Relaxed surfaces of TeSe4MgBe4 (I-4)

Miller indices refer to the conventional cell with roughly a = 8.5 Å, c = 5.4 Å. A slab's termination, or an adsorbate's site, needn't be the most stable one. Unless it was free, the lattice is the bulk crystal's, which may come from another functional.

A (120) slab (24 Be, 6 Mg, 24 Se and 6 Te atoms), relaxed in r2SCAN+rVV10:
60
Lattice="5.4377 0 0 0 19.0361 0 0 0 24.1002" pbc="T T F"
Se 5.114 3.819 7.041
Te 0.012 7.617 7.106
Se 0.174 15.043 7.143
Se 0.178 0.239 7.196
Se 5.398 11.365 7.307
Be 4.269 5.667 7.727
Be 4.526 13.283 7.712
Mg 4.378 17.148 7.654
Be 4.391 1.924 7.76
Be 4.283 9.584 7.787
Mg 1.241 3.81 9.048
Be 1.342 0.033 9.085
Se 2.541 9.532 9.085
Be 1.24 11.362 9.125
Be 1.179 15.259 9.117
Se 2.767 1.78 9.21
Be 1.379 7.617 9.162
Te 2.675 13.312 9.194
Se 2.763 5.844 9.255
Se 2.461 17.121 9.294
Se 5.209 15.26 10.929
Te 5.357 0.005 11.084
Be 4.105 5.732 11.08
Se 0.093 7.487 11.053
Se 0.129 11.552 11.102
Be 3.881 17.092 11.089
Be 3.889 1.965 11.155
Se 5.217 3.786 11.185
Mg 4.024 9.525 11.165
Be 4.135 13.301 11.161
Se 2.498 1.925 12.915
Be 1.17 3.746 12.945
Be 1.416 11.446 12.939
Mg 1.305 15.222 12.935
Te 2.638 5.706 13.016
Be 1.163 7.655 13.011
Se 2.847 13.195 12.998
Se 2.811 17.26 13.047
Be 1.387 19.015 13.02
Se 2.491 9.487 13.171
Se 5.18 7.626 14.806
Se 0.044 18.903 14.845
Se 0.048 3.93 14.891
Te 5.394 11.435 14.907
Be 4.098 17.13 14.939
Be 4.061 5.678 15.016
Be 3.898 9.487 14.983
Be 3.959 13.385 14.976
Se 5.26 15.215 15.015
Mg 3.959 1.901 15.053
Be 1.672 3.787 16.34
Be 1.564 15.163 16.313
Be 1.55 0.044 16.374
Mg 1.659 7.599 16.446
Be 1.807 11.464 16.389
Se 2.679 13.382 16.794
Se 2.897 5.471 16.904
Se 2.892 9.704 16.957
Te 2.731 17.13 16.994
Se 2.395 1.892 17.059

A (312) slab (24 Be, 6 Mg, 24 Se and 6 Te atoms), relaxed in r2SCAN+rVV10 with the first 20 atoms held:
60
Lattice="6.6053 0 0 2.1287 15.5944 0 0 0 24.245" pbc="T T F"
Se 2.257 6.251 10.986
Be 2.159 8.498 11.09
Se 6.611 9.156 11.141
Be 4.424 14.771 11.116
Te 0 0 11.178
Be 6.546 2.438 11.218
Mg 6.55 11.696 11.178
Se 4.158 12.55 11.238
Se 4.442 3.232 11.346
Be 4.339 5.482 11.286
Se 3.376 0.028 12.899
Be 3.278 2.276 13.003
Be 5.543 8.548 13.029
Se 1.124 2.934 13.054
Mg 1.064 5.473 13.091
Te 3.248 9.372 13.091
Be 3.188 11.81 13.131
Se 5.277 6.328 13.151
Be 7.587 14.854 13.199
Se 7.69 12.604 13.259
Se 4.568 3.068 7.062
Se 2.179 5.832 7.201
Te 4.247 12.433 7.163
Se 6.333 9.403 7.339
Se 6.608 0.065 7.377
Be 4.131 5.075 7.676
Mg 1.938 8.281 7.687
Be 6.321 11.49 7.787
Be 6.347 2.17 7.866
Be 3.999 14.678 7.86
Be 1.2 5.391 9.149
Se 7.733 12.504 9.075
Be 7.65 14.754 9.113
Mg 3.362 2.342 9.184
Te 5.508 6.239 9.233
Se 5.489 15.399 9.249
Be 5.452 8.693 9.252
Be 3.228 11.716 9.298
Se 0.962 3.169 9.364
Se 3.333 9.46 9.42
Se 6.647 9.427 14.812
Se 6.424 0.111 15.025
Be 6.67 2.337 14.982
Te 4.382 3.162 14.975
Be 6.56 11.683 14.988
Se 4.368 12.32 14.975
Be 4.365 5.586 15.108
Mg 4.345 14.861 15.096
Se 2.235 6.353 15.234
Be 2.113 8.632 15.166
Be 0.83 5.19 16.429
Be 2.945 11.483 16.411
Be 2.961 2.151 16.549
Be 7.256 14.842 16.526
Mg 5.181 8.434 16.59
Se 1.04 3.07 16.854
Se 5.515 5.998 16.969
Se 2.947 9.446 17.058
Te 7.526 12.535 17.103
Se 3.312 0.148 17.226

A (130) slab (32 Be, 8 Mg, 32 Se and 8 Te atoms), relaxed in r2SCAN+rVV10 with the first 26 atoms held:
80
Lattice="10.8755 0 0 2.7189 13.4606 0 0 0 25.0884" pbc="T T F"
Be 6.691 11.533 10.902
Be 12.129 11.533 10.902
Te 0 0 11.198
Te 5.438 0 11.198
Be 3.972 1.927 11.495
Be 9.41 1.927 11.495
Se 5.276 3.727 11.863
Se 10.713 3.727 11.863
Be 4.184 5.681 11.963
Be 9.622 5.681 11.963
Se 5.6 7.411 12.233
Se 11.038 7.411 12.233
Mg 4.078 9.422 12.544
Mg 9.516 9.422 12.544
Se 5.6 11.433 12.855
Se 11.038 11.433 12.855
Be 4.184 13.164 13.126
Be 9.622 13.164 13.126
Se 2.557 1.657 13.225
Se 7.994 1.657 13.225
Be 1.253 3.457 13.594
Be 6.691 3.457 13.594
Te 2.719 5.384 13.89
Te 8.157 5.384 13.89
Be 6.691 7.312 14.187
Be 12.129 7.312 14.187
Mg 8.531 0.187 7.439
Se 5.9 0.603 7.357
Se 10.987 0.759 7.352
Se 5.263 4.311 7.711
Se 10.738 4.4 7.791
Be 4.672 2.267 8.096
Be 10.031 2.456 8.234
Te 5.496 8.066 8.316
Te 10.932 8.103 8.311
Be 4.349 6.027 8.64
Be 9.797 6.08 8.701
Se 5.388 11.776 9.068
Se 10.759 11.77 9.141
Be 1.416 0.149 9.195
Be 4.322 9.943 9.234
Be 9.674 9.889 9.202
Be 6.748 0.169 9.299
Se 2.929 1.927 9.458
Se 8.298 2.03 9.574
Mg 6.735 4.043 9.75
Mg 1.406 3.959 9.783
Se 2.838 6.028 10.181
Se 8.262 6.036 10.206
Be 6.84 7.791 10.364
Be 12.31 7.801 10.363
Se 2.558 9.725 10.517
Se 7.986 9.716 10.53
Se 2.549 9.108 14.58
Se 7.997 9.143 14.563
Be 12.315 11.047 14.726
Be 6.842 11.058 14.729
Se 2.848 12.793 14.909
Se 8.282 12.815 14.895
Mg 9.483 1.34 15.328
Mg 4.122 1.403 15.3
Se 11.122 3.249 15.544
Se 5.637 3.444 15.601
Be 4.32 8.855 15.846
Be 4.124 5.201 15.896
Be 9.687 9.074 15.906
Be 9.114 5.671 15.953
Se 5.393 7.031 16.011
Se 10.738 7.168 15.997
Be 4.402 12.727 16.406
Be 9.779 12.873 16.446
Te 5.509 10.696 16.768
Te 10.95 10.846 16.801
Be 1.956 2.833 16.862
Be 7.37 3.146 16.959
Se 2.677 0.906 17.341
Se 7.984 1.117 17.367
Mg 11.244 5.064 17.444
Se 2.847 4.595 17.716
Se 8.572 4.797 17.783
